Relaxed structures from a DFT study of these cases:
- a Si dangling bond (backed by three C) with added F near the interface of SiO2 on the polar faces of 4H-SiC (model 3)
- a Si dangling bond (backed by three C) near the interface of SiO2 on the polar faces of 4H-SiC (model 3)

They can include metastable forms and reference structures, such as a clean host or a free molecule. Learned potentials proposed many of the starting structures, and made any amorphous part.

A periodic cell (C91FH8O62Si119, net moment 1 μB), relaxed in r2SCAN:
281
Lattice="11.0972 0 0 -0.4268 11.089 0 -0.2774 0.1456 26.3739" pbc="T T T"
C 4.144 4.501 0.589
C 3.294 7.488 0.575
C 0.058 0.059 0.723
C 8.051 0.794 0.651
C 5.049 1.529 0.68
C 1.981 2.188 0.728
C 10.153 3.015 0.699
C 7.153 3.768 0.657
C 1.176 5.225 0.72
C 6.332 6.715 0.737
C 5.528 9.65 0.658
C 9.319 5.973 0.763
C 0.355 8.18 0.766
C 8.531 8.992 0.793
C 2.435 10.415 0.82
Si 3.736 2.756 1.216
Si 2.885 5.743 1.248
Si 9.792 1.268 1.251
Si 6.757 2.031 1.29
Si 0.748 3.501 1.311
Si 8.873 4.245 1.288
Si 5.87 4.987 1.283
Si -0.083 6.462 1.339
Si 8.052 7.213 1.31
Si 5.032 7.946 1.282
Si 7.193 10.19 1.349
Si 4.208 10.889 1.264
Si 2.049 8.663 1.356
Si 10.251 9.453 1.382
Si 1.645 0.549 1.598
C 3.742 2.764 3.146
C 9.75 1.28 3.178
C 6.748 2.026 3.181
C 0.77 3.5 3.205
C 8.885 4.238 3.181
C 5.885 4.987 3.177
C 2.904 5.733 3.16
C -0.073 6.466 3.222
C 8.043 7.23 3.195
C 5.03 7.945 3.181
C 2.061 8.671 3.243
C 7.185 10.169 3.222
C 4.189 10.892 3.181
C 10.2 9.435 3.259
C 1.635 0.547 3.387
Si 6.319 0.302 3.833
Si 8.462 2.514 3.814
Si 5.455 3.257 3.795
Si 2.479 4.003 3.813
Si 10.594 4.742 3.832
Si 7.62 5.487 3.788
Si 4.599 6.22 3.81
Si 9.755 7.706 3.85
Si 6.745 8.437 3.826
Si 3.762 9.173 3.847
Si 3.362 1.05 3.871
Si 0.332 1.794 3.887
Si 1.631 6.949 3.854
Si 0.79 9.892 3.928
Si 8.9 10.657 3.854
C 6.317 0.301 5.729
C 8.458 2.519 5.718
C 5.462 3.263 5.703
C 2.479 3.999 5.719
C 10.608 4.748 5.724
C 7.65 5.497 5.676
C 4.605 6.215 5.716
C 1.634 6.955 5.744
C 9.757 7.71 5.739
C 6.742 8.431 5.724
C 3.761 9.175 5.746
C 8.887 10.65 5.749
C 3.347 1.048 5.756
C 0.337 1.784 5.767
C 0.786 9.905 5.803
Si 5.934 5.002 6.218
Si 6.742 2.029 6.336
Si 8.914 4.247 6.327
Si 8.054 7.227 6.336
Si 1.628 0.555 6.401
Si 9.731 1.286 6.373
Si 3.753 2.776 6.367
Si 0.771 3.508 6.372
Si 2.895 5.716 6.375
Si -0.071 6.472 6.376
Si 5.033 7.936 6.359
Si 2.062 8.669 6.405
Si 10.17 9.425 6.399
Si 7.173 10.154 6.358
Si 4.186 10.9 6.378
C 6.329 5.124 8.032
C 6.729 2.036 8.222
C 3.699 2.703 8.232
C 0.747 3.492 8.248
C 8.966 4.253 8.213
C 2.795 5.754 8.245
C 8.103 7.274 8.222
C 7.162 10.145 8.248
C 1.598 0.539 8.296
C 9.718 1.272 8.252
C -0.094 6.489 8.269
C 5.028 7.915 8.251
C 2.054 8.674 8.298
C 10.173 9.436 8.292
C 4.173 10.892 8.264
Si 7.308 3.726 8.808
Si 6.439 6.827 8.838
Si 10.996 0.055 8.928
Si 8.008 0.782 8.857
Si 4.997 1.546 8.878
Si 2.008 2.266 8.933
Si 10.175 2.987 8.864
F 5.103 4.855 8.871
Si 1.135 5.222 8.924
Si 9.326 6 8.873
Si 3.304 7.415 8.927
Si 0.342 8.199 8.942
Si 8.485 8.956 8.912
Si 5.446 9.656 8.881
Si 2.458 10.401 8.919
Si 3.499 4.297 9.139
C 7.983 0.768 10.729
C 10.125 2.988 10.749
C 7.134 3.761 10.664
C 6.302 6.7 10.712
C 4.967 1.536 10.768
C 1.126 5.242 10.837
C 9.296 5.985 10.76
C 3.278 7.411 10.847
C 8.441 8.903 10.829
C 5.427 9.642 10.767
C 2.44 10.396 10.818
C 10.535 11.144 10.844
C 2.005 2.255 10.854
C 4.023 4.45 10.932
C 0.321 8.206 10.869
Si 6.699 2.022 11.275
Si 8.859 4.249 11.306
Si 5.813 4.97 11.292
Si 9.648 1.288 11.425
Si 0.712 3.506 11.429
Si 8.002 7.153 11.432
Si 5.004 7.907 11.384
Si 7.138 10.135 11.385
Si 4.153 10.885 11.396
Si 1.579 0.536 11.46
Si -0.119 6.482 11.48
Si 2.034 8.688 11.502
Si 10.131 9.431 11.52
Si 3.706 2.737 11.552
Si 2.803 5.702 11.561
C 6.696 2.003 13.087
C 8.884 4.257 13.129
C 5.831 4.985 13.115
C 1.582 0.576 13.346
C 0.685 3.513 13.314
C 5.01 7.876 13.263
C 7.12 10.112 13.261
C 4.171 10.879 13.284
C 9.59 1.299 13.352
C -0.093 6.493 13.402
C 8.001 7.111 13.36
C 2.059 8.718 13.444
C 3.765 2.759 13.513
C 2.826 5.684 13.507
C 10.13 9.457 13.486
Si 6.304 0.337 13.77
Si 6.718 8.354 13.845
Si 0.214 1.787 13.856
Si 8.263 2.656 13.858
Si 5.626 3.299 13.899
Si 10.489 4.761 13.898
Si 7.511 5.266 13.877
Si 4.614 6.138 13.877
Si 3.336 1.003 13.956
Si 9.682 7.684 14.028
Si 3.836 9.156 13.968
Si 8.756 10.662 14.001
Si 2.357 3.906 14.088
Si 1.613 7.005 14.077
Si 0.778 9.984 14.087
C 7.145 3.733 15.107
O 6.427 0.566 15.386
O 0.053 1.846 15.469
O 10.19 4.826 15.531
O 4.874 5.942 15.484
H 9.651 7.655 15.511
O 6.689 8.262 15.472
O 3.395 0.801 15.575
O 4.205 9.13 15.602
O 8.434 10.682 15.636
O 2.007 3.617 15.716
O 1.702 7.225 15.713
O 0.969 10.222 15.738
H 7.151 3.729 16.193
Si 0.966 2.621 16.548
Si 5.533 8.748 16.499
Si 7.087 11.111 16.453
Si 2.357 0.139 16.621
Si 10.49 4.868 17.118
Si 4.705 6.051 17.079
Si 1.838 6.747 17.253
O 6.274 9.961 17.281
O 1.658 1.418 17.362
O 7.89 1.209 17.463
O -0.055 3.401 17.531
O 0.587 5.828 17.537
O 3.166 5.874 17.471
O 5.202 7.537 17.519
O 5.498 4.865 17.815
O 2.69 10.503 17.833
O 9.301 5.497 18.027
O 1.815 7.83 18.453
Si 7.594 1.667 18.963
O 7.027 3.178 19.021
Si 5.713 4.098 19.218
O 10.492 7.64 19.445
Si 2.569 10.516 19.447
Si 9.615 6.258 19.453
O 4.456 3.162 19.632
O 6.529 0.673 19.692
Si 0.895 8.206 19.746
O 8.993 1.61 19.778
O 3.83 9.609 19.928
O 1.147 9.816 19.869
O 8.166 6.658 20.026
O 3.059 0.926 20.076
O 10.419 5.153 20.347
O 5.965 5.207 20.366
O 5.875 7.863 20.513
Si 3.845 2.169 20.769
Si 6.761 6.544 20.801
Si 4.775 8.926 21.048
O 1.339 7.607 21.195
Si 6.282 0.591 21.305
Si 9.056 1.687 21.386
O 5.031 1.538 21.678
O 2.92 3.037 21.764
O 9.41 3.183 21.838
Si 10.357 4.487 21.817
O 5.581 10.151 21.761
O 10.142 0.661 21.987
O 7.612 1.219 21.984
O 2.796 5.689 22.094
O 3.809 8.119 22.051
Si 2.466 7.264 22.308
O 0.693 4.135 22.45
O 7.099 6.391 22.382
Si 2.296 4.245 22.629
O 9.647 5.572 22.759
O 8.759 9.639 23.237
Si 8.263 6.004 23.424
Si 9.522 11.059 23.428
O 2.021 7.589 23.87
O -0.104 11.022 24.094
O 2.716 4.188 24.21
O 8.683 7.285 24.299
O 9.051 0.835 24.448
Si 8.076 8.749 24.404
O 7.788 4.914 24.49
O 6.47 8.623 24.505
O 7.161 2.433 24.644
O 5.295 4.132 24.59
O 5.977 11.108 24.649
O 4.097 6.408 24.742
O 3.978 9.113 24.672
Si 3.187 7.733 25.044
Si 3.934 4.825 25.096
Si 7.613 0.995 25.172
Si 6.774 3.878 25.18
Si 5.402 9.679 25.176
Si 0.846 0.395 25.543
O 1.389 1.969 25.681
O 8.56 9.454 25.769
O 1.769 10.55 25.768
H 4.778 1.656 25.955
H 9.914 3.178 25.974
H 0.85 5.363 25.995
H 9.081 6.134 26.048
H 6.066 6.858 26.015
H 0.081 8.341 26.042

A periodic cell (C91FH8O62Si119, charge -1), relaxed in r2SCAN:
281
Lattice="11.0972 0 0 -0.4268 11.089 0 -0.2774 0.1456 26.3739" pbc="T T T"
C 8.05 0.794 0.649
C 4.143 4.501 0.587
C 3.293 7.489 0.574
C 0.057 0.058 0.719
C 5.048 1.529 0.678
C 1.98 2.189 0.725
C 10.151 3.015 0.697
C 7.153 3.767 0.654
C 1.175 5.225 0.716
C 6.332 6.716 0.733
C 5.528 9.65 0.656
C 9.318 5.973 0.76
C 0.354 8.181 0.764
C 8.531 8.993 0.794
C 2.435 10.414 0.814
Si 3.734 2.755 1.219
Si 9.792 1.269 1.254
Si 6.756 2.031 1.293
Si 0.747 3.501 1.313
Si 8.873 4.245 1.291
Si 5.871 4.988 1.285
Si 2.883 5.743 1.251
Si -0.084 6.463 1.339
Si 8.052 7.213 1.314
Si 5.033 7.946 1.286
Si 4.207 10.889 1.267
Si 2.048 8.665 1.359
Si 10.252 9.453 1.387
Si 7.193 10.19 1.353
Si 1.645 0.548 1.595
C 3.742 2.764 3.142
C 9.749 1.279 3.175
C 6.748 2.026 3.178
C 0.769 3.5 3.202
C 8.882 4.238 3.178
C 5.884 4.987 3.17
C 2.902 5.734 3.155
C -0.075 6.466 3.215
C 8.043 7.23 3.194
C 5.03 7.946 3.178
C 2.06 8.672 3.24
C 7.184 10.169 3.221
C 4.188 10.891 3.179
C 10.2 9.435 3.259
C 1.634 0.546 3.38
Si 6.318 0.303 3.837
Si 8.462 2.515 3.818
Si 5.455 3.259 3.797
Si 2.478 4.003 3.818
Si 10.592 4.745 3.834
Si 7.618 5.487 3.794
Si 4.6 6.22 3.811
Si 6.745 8.437 3.831
Si 3.36 1.05 3.873
Si 0.333 1.792 3.888
Si 1.628 6.95 3.856
Si 9.756 7.705 3.856
Si 3.762 9.173 3.852
Si 0.791 9.894 3.935
Si 8.9 10.657 3.859
C 6.317 0.301 5.728
C 3.345 1.046 5.749
C 8.459 2.518 5.717
C 5.466 3.266 5.693
C 2.478 4 5.715
C 10.603 4.752 5.716
C 7.645 5.496 5.678
C 4.609 6.216 5.706
C 1.629 6.958 5.736
C 9.758 7.709 5.741
C 6.743 8.431 5.723
C 3.761 9.175 5.745
C 8.887 10.65 5.749
C 0.337 1.779 5.758
C 0.787 9.909 5.805
Si 5.928 5.002 6.23
Si 6.74 2.031 6.34
Si 8.913 4.249 6.333
Si 8.055 7.225 6.342
Si 1.63 0.562 6.415
Si 9.734 1.287 6.377
Si 3.759 2.774 6.371
Si 0.761 3.506 6.367
Si 2.896 5.724 6.378
Si -0.067 6.468 6.389
Si 5.031 7.933 6.363
Si 2.061 8.667 6.41
Si 10.173 9.424 6.405
Si 7.172 10.154 6.361
Si 4.184 10.902 6.383
C 6.301 5.118 8.046
C 6.737 2.034 8.224
C 3.728 2.697 8.209
C 0.705 3.482 8.215
C 8.951 4.255 8.216
C 2.808 5.781 8.22
C 8.104 7.271 8.225
C 7.162 10.143 8.249
C 1.604 0.565 8.305
C 9.715 1.264 8.253
C -0.078 6.473 8.278
C 5.035 7.917 8.252
C 2.054 8.685 8.3
C 10.177 9.436 8.294
C 4.175 10.888 8.265
Si 7.294 3.73 8.809
Si 6.437 6.82 8.838
Si -0.088 0.062 8.925
Si 8.01 0.78 8.855
Si 4.997 1.549 8.864
Si 2.023 2.35 8.946
Si 10.164 2.986 8.85
F 5.087 4.878 8.894
Si 1.188 5.164 8.935
Si 9.337 5.997 8.871
Si 3.304 7.415 8.912
Si 0.346 8.187 8.937
Si 8.488 8.954 8.909
Si 5.445 9.653 8.878
Si 2.451 10.415 8.916
Si 3.421 4.278 9.158
C 7.983 0.766 10.73
C 10.124 2.987 10.745
C 7.134 3.761 10.669
C 6.304 6.701 10.716
C 4.968 1.535 10.764
C 9.296 5.984 10.762
C 3.279 7.411 10.844
C 8.442 8.903 10.829
C 5.428 9.642 10.767
C 2.44 10.396 10.821
C 10.535 11.143 10.846
C 2.002 2.248 10.869
C 4.033 4.452 10.944
C 1.122 5.243 10.852
C 0.322 8.205 10.87
Si 6.697 2.022 11.271
Si 8.86 4.248 11.302
Si 5.81 4.97 11.292
Si 9.65 1.289 11.419
Si 0.715 3.505 11.428
Si 8.003 7.152 11.429
Si 5.003 7.906 11.378
Si 7.138 10.134 11.381
Si 4.153 10.887 11.39
Si 1.58 0.536 11.461
Si 3.706 2.741 11.547
Si -0.119 6.481 11.48
Si 2.036 8.686 11.495
Si 10.134 9.431 11.514
Si 2.806 5.697 11.556
C 6.697 2.003 13.087
C 8.887 4.257 13.131
C 5.837 4.987 13.121
C 0.685 3.512 13.321
C 5.011 7.877 13.263
C 7.12 10.112 13.261
C 4.171 10.879 13.284
C 1.583 0.571 13.355
C 9.592 1.299 13.352
C -0.095 6.496 13.411
C 8.003 7.111 13.361
C 2.059 8.716 13.447
C 3.768 2.758 13.52
C 2.828 5.685 13.513
C 10.13 9.456 13.487
Si 6.304 0.337 13.765
Si 6.719 8.354 13.84
Si 0.216 1.786 13.856
Si 8.265 2.655 13.854
Si 5.628 3.299 13.898
Si 10.492 4.761 13.896
Si 7.514 5.266 13.878
Si 4.615 6.138 13.874
Si 3.337 1.002 13.955
Si 9.682 7.686 14.029
Si 3.835 9.155 13.964
Si 8.757 10.662 13.996
Si 2.36 3.905 14.086
Si 1.613 7.003 14.075
Si 0.778 9.981 14.086
C 7.15 3.729 15.11
O 6.424 0.563 15.386
O 0.053 1.841 15.473
O 10.199 4.828 15.536
O 4.872 5.949 15.488
H 9.644 7.662 15.514
O 6.69 8.264 15.472
O 3.397 0.798 15.578
O 4.204 9.129 15.604
O 8.436 10.682 15.636
O 2.009 3.617 15.723
O 1.699 7.22 15.72
O 0.967 10.215 15.745
H 7.158 3.723 16.195
Si 7.086 11.108 16.446
Si 0.968 2.618 16.546
Si 5.533 8.749 16.494
Si 2.355 0.136 16.616
Si 10.498 4.866 17.118
Si 4.707 6.056 17.078
Si 1.839 6.744 17.254
O 6.275 9.961 17.282
O 1.659 1.415 17.365
O 7.887 1.206 17.463
O -0.051 3.398 17.536
O 3.171 5.878 17.485
O 5.207 7.54 17.523
O 0.593 5.823 17.557
O 5.501 4.869 17.817
O 2.69 10.504 17.834
O 9.306 5.494 18.029
O 1.815 7.831 18.455
Si 7.593 1.664 18.959
O 7.03 3.177 19.025
Si 5.715 4.099 19.215
Si 9.619 6.258 19.45
O 10.492 7.643 19.449
Si 2.568 10.517 19.443
O 4.46 3.162 19.632
O 6.525 0.675 19.692
Si 0.897 8.206 19.745
O 8.991 1.605 19.777
O 3.83 9.611 19.93
O 1.148 9.816 19.873
O 8.169 6.657 20.024
O 3.059 0.926 20.078
O 5.967 5.206 20.366
O 10.423 5.157 20.35
O 5.878 7.864 20.512
Si 3.845 2.169 20.768
Si 6.764 6.544 20.799
Si 4.776 8.926 21.046
O 1.34 7.609 21.197
Si 6.281 0.592 21.305
Si 9.055 1.685 21.384
O 5.029 1.537 21.68
O 2.92 3.039 21.76
O 9.413 3.182 21.832
Si 10.358 4.486 21.818
O 5.583 10.15 21.758
O 10.139 0.657 21.985
O 7.609 1.223 21.982
O 3.811 8.116 22.047
O 2.793 5.689 22.091
Si 2.466 7.265 22.31
O 0.694 4.133 22.449
O 7.101 6.39 22.378
Si 2.298 4.245 22.631
O 9.646 5.568 22.761
O 8.757 9.639 23.235
Si 8.262 6.002 23.426
Si 9.519 11.059 23.43
O 2.021 7.592 23.868
O -0.106 11.024 24.092
O 2.718 4.187 24.207
O 8.682 7.285 24.293
O 9.045 0.838 24.442
Si 8.073 8.749 24.405
O 7.785 4.91 24.484
O 6.467 8.623 24.498
O 7.156 2.431 24.64
O 5.295 4.135 24.585
O 5.978 11.106 24.644
O 4.092 6.407 24.736
O 3.979 9.111 24.667
Si 3.186 7.733 25.049
Si 3.935 4.825 25.1
Si 7.609 0.995 25.175
Si 6.771 3.876 25.183
Si 5.402 9.678 25.178
Si 0.844 0.395 25.544
O 1.386 1.969 25.674
O 8.556 9.454 25.766
O 1.768 10.55 25.76
H 4.778 1.656 25.953
H 9.912 3.178 25.973
H 0.849 5.363 25.991
H 9.078 6.132 26.046
H 6.068 6.86 26.012
H 0.081 8.345 26.04

A periodic cell (C91FH8O62Si119, charge +1), relaxed in r2SCAN:
281
Lattice="11.0972 0 0 -0.4268 11.089 0 -0.2774 0.1456 26.3739" pbc="T T T"
C 4.102 4.518 0.586
C 3.249 7.508 0.561
C 5.489 9.674 0.649
C 0.019 0.072 0.739
C 8.012 0.809 0.66
C 5.01 1.55 0.684
C 1.938 2.205 0.74
C 10.105 3.031 0.72
C 7.114 3.785 0.668
C 1.122 5.238 0.713
C 6.289 6.731 0.74
C 9.27 5.985 0.78
C 0.309 8.193 0.774
C 8.487 9.002 0.807
C 2.397 10.433 0.83
Si 3.696 2.776 1.213
Si 2.832 5.761 1.221
Si 9.751 1.281 1.26
Si 6.719 2.048 1.294
Si 0.703 3.518 1.316
Si 8.825 4.261 1.309
Si 5.826 5.003 1.283
Si -0.131 6.475 1.343
Si 8.004 7.223 1.325
Si 4.989 7.972 1.26
Si 2.006 8.679 1.348
Si 7.151 10.205 1.349
Si 4.171 10.909 1.26
Si 10.207 9.466 1.389
Si 1.606 0.565 1.607
C 2.841 5.752 3.133
C 9.711 1.292 3.194
C 6.708 2.042 3.193
C 3.704 2.784 3.152
C 0.725 3.517 3.217
C 8.831 4.253 3.212
C 5.828 5.008 3.184
C -0.127 6.476 3.233
C 7.991 7.233 3.218
C 4.984 7.981 3.155
C 2.015 8.688 3.241
C 7.144 10.181 3.229
C 4.15 10.916 3.182
C 10.155 9.442 3.272
C 1.597 0.563 3.4
Si 6.282 0.316 3.834
Si 8.423 2.523 3.826
Si 5.416 3.275 3.803
Si 2.438 4.024 3.801
Si 10.544 4.754 3.846
Si 7.554 5.493 3.821
Si 4.528 6.266 3.751
Si 1.576 6.968 3.842
Si 6.697 8.449 3.822
Si 3.716 9.199 3.832
Si 3.326 1.071 3.869
Si 0.294 1.81 3.893
Si 9.7 7.713 3.862
Si 0.746 9.906 3.928
Si 8.86 10.667 3.859
C 4.488 6.309 5.622
C 6.29 0.307 5.737
C 8.434 2.512 5.737
C 5.434 3.293 5.728
C 2.45 4.024 5.717
C 7.539 5.483 5.744
C 1.564 6.979 5.742
C 6.696 8.435 5.726
C 3.709 9.215 5.736
C 3.32 1.073 5.764
C 0.313 1.799 5.78
C 10.552 4.749 5.751
C 9.691 7.704 5.761
C 0.741 9.92 5.807
C 8.856 10.652 5.759
Si 5.744 5.105 6.18
Si 2.831 5.758 6.337
Si 4.974 7.985 6.333
Si 1.606 0.566 6.396
Si 9.716 1.28 6.383
Si 6.736 2.021 6.353
Si 3.736 2.798 6.357
Si 0.754 3.523 6.372
Si 8.854 4.232 6.357
Si -0.128 6.477 6.38
Si 7.984 7.206 6.356
Si 2.017 8.691 6.394
Si 10.13 9.419 6.404
Si 7.148 10.146 6.359
Si 4.158 10.922 6.375
F 6.471 4.201 8.13
C 5.483 5.356 8.056
C 3.786 2.792 8.249
C 2.799 5.774 8.242
C 8.006 7.155 8.249
C 4.963 7.989 8.237
C 1.627 0.554 8.296
C 9.755 1.241 8.269
C 6.816 1.853 8.26
C 0.826 3.501 8.269
C 9.002 4.175 8.26
C -0.121 6.471 8.278
C 2.019 8.69 8.291
C 10.148 9.401 8.302
C 7.175 10.06 8.254
C 4.168 10.913 8.264
Si 8.074 0.645 8.881
Si 5.047 1.531 8.895
Si 2.088 2.27 8.924
Si 10.267 2.947 8.89
Si 4.006 4.537 8.889
Si 1.144 5.247 8.915
Si 9.3 5.941 8.906
Si 6.28 6.836 8.875
Si 3.275 7.464 8.921
Si 0.326 8.186 8.949
Si 8.463 8.866 8.928
Si 5.439 9.677 8.886
Si 2.467 10.405 8.919
Si -0.502 11.118 8.94
Si 7.561 3.357 9.012
C 7.219 3.697 10.74
C 6.327 6.703 10.736
C 8.037 0.725 10.755
C 5.021 1.522 10.775
C 2.073 2.272 10.832
C 10.188 2.959 10.772
C 4.153 4.484 10.765
C 1.185 5.227 10.816
C 9.329 5.955 10.787
C 3.305 7.426 10.83
C 8.473 8.874 10.843
C 5.457 9.636 10.773
C 2.472 10.394 10.815
C 0.348 8.191 10.872
C -0.515 11.127 10.852
Si 6.745 1.959 11.335
Si 5.892 4.965 11.28
Si 0.773 3.498 11.434
Si 8.938 4.222 11.363
Si 5.027 7.907 11.402
Si 7.173 10.101 11.412
Si 4.185 10.873 11.408
Si 1.628 0.543 11.454
Si 9.7 1.258 11.456
Si 3.781 2.767 11.479
Si 2.88 5.699 11.486
Si -0.071 6.464 11.483
Si 8.039 7.136 11.454
Si 2.059 8.688 11.504
Si 10.167 9.415 11.534
C 6.742 1.965 13.131
C 5.883 4.961 13.099
C 8.937 4.23 13.168
C 1.627 0.576 13.334
C 0.735 3.504 13.308
C 5.045 7.863 13.269
C 7.158 10.084 13.281
C 4.208 10.865 13.286
C 9.637 1.278 13.377
C 2.884 5.664 13.438
C -0.044 6.471 13.398
C 8.042 7.088 13.374
C 2.098 8.709 13.435
C 3.815 2.771 13.452
C 10.173 9.442 13.495
Si 6.339 0.301 13.804
Si 3.381 1.011 13.931
Si 0.264 1.781 13.866
Si 8.307 2.631 13.896
Si 5.668 3.283 13.898
Si 10.543 4.744 13.918
Si 7.555 5.246 13.89
Si 4.655 6.117 13.862
Si 6.756 8.33 13.863
Si 1.67 6.985 14.049
Si 9.732 7.665 14.036
Si 3.87 9.143 13.979
Si 8.797 10.639 14.025
Si 2.412 3.902 14.059
Si 0.827 9.98 14.086
C 7.171 3.722 15.121
O 6.454 0.517 15.415
O 0.113 1.862 15.475
O 10.23 4.808 15.539
O 4.882 5.905 15.468
H 9.71 7.629 15.517
O 6.716 8.226 15.485
O 3.447 0.84 15.55
O 4.243 9.125 15.606
O 2.076 3.626 15.688
O 1.794 7.189 15.679
O 1.041 10.235 15.726
O 8.47 10.655 15.655
H 7.164 3.729 16.206
Si 1.039 2.64 16.546
Si 5.561 8.721 16.514
Si 7.122 11.076 16.483
Si 2.429 0.158 16.61
Si 10.529 4.87 17.13
Si 4.723 6.013 17.071
Si 1.883 6.744 17.238
O 6.317 9.918 17.304
O 1.732 1.436 17.352
O 7.917 1.186 17.477
O 0.031 3.421 17.537
O 3.186 5.84 17.476
O 0.6 5.871 17.505
O 5.215 7.501 17.51
O 5.526 4.829 17.791
O 2.765 10.522 17.816
O 9.331 5.478 18.036
O 1.857 7.844 18.418
Si 7.611 1.654 18.974
O 7.051 3.167 19.018
Si 5.738 4.088 19.212
O 10.522 7.647 19.406
Si 2.601 10.527 19.432
Si 9.637 6.271 19.451
O 4.478 3.164 19.634
O 6.539 0.666 19.699
Si 0.922 8.22 19.706
O 9.008 1.6 19.788
O 1.166 9.831 19.814
O 3.844 9.609 19.933
O 8.189 6.682 20.013
O 3.078 0.933 20.065
O 5.992 5.218 20.337
O 10.436 5.181 20.364
O 5.893 7.872 20.508
Si 3.857 2.174 20.769
Si 6.782 6.553 20.787
Si 4.789 8.926 21.052
O 1.365 7.63 21.157
Si 6.287 0.591 21.314
Si 9.055 1.701 21.395
O 5.035 1.538 21.684
O 2.928 3.043 21.759
O 9.391 3.206 21.828
Si 10.356 4.497 21.826
O 5.589 10.151 21.772
O 10.139 0.682 22.011
O 7.612 1.229 21.992
O 2.779 5.692 22.086
O 3.827 8.108 22.052
Si 2.467 7.271 22.286
O 0.689 4.117 22.448
O 7.114 6.387 22.368
Si 2.29 4.245 22.62
O 9.659 5.577 22.787
O 8.722 9.658 23.249
Si 8.265 6.011 23.428
Si 9.494 11.072 23.441
O 2.001 7.606 23.842
O -0.136 11.018 24.113
O 2.7 4.194 24.205
O 8.661 7.297 24.306
Si 8.044 8.757 24.41
O 9.03 0.85 24.47
O 7.778 4.928 24.5
O 6.437 8.632 24.512
O 5.278 4.161 24.595
O 5.955 11.125 24.645
O 7.134 2.451 24.657
O 4.067 6.427 24.745
O 3.944 9.136 24.666
Si 3.152 7.753 25.024
Si 3.909 4.843 25.089
Si 7.585 1.011 25.175
Si 6.754 3.9 25.183
Si 5.371 9.698 25.165
Si 0.808 0.409 25.552
O 1.343 1.986 25.695
O 8.522 9.456 25.784
O 1.734 10.57 25.78
H 4.745 1.68 25.958
H 9.858 3.201 25.995
H 0.773 5.37 25.988
H 6.038 6.869 26.019
H 0.028 8.35 26.049
H 9.022 6.141 26.065
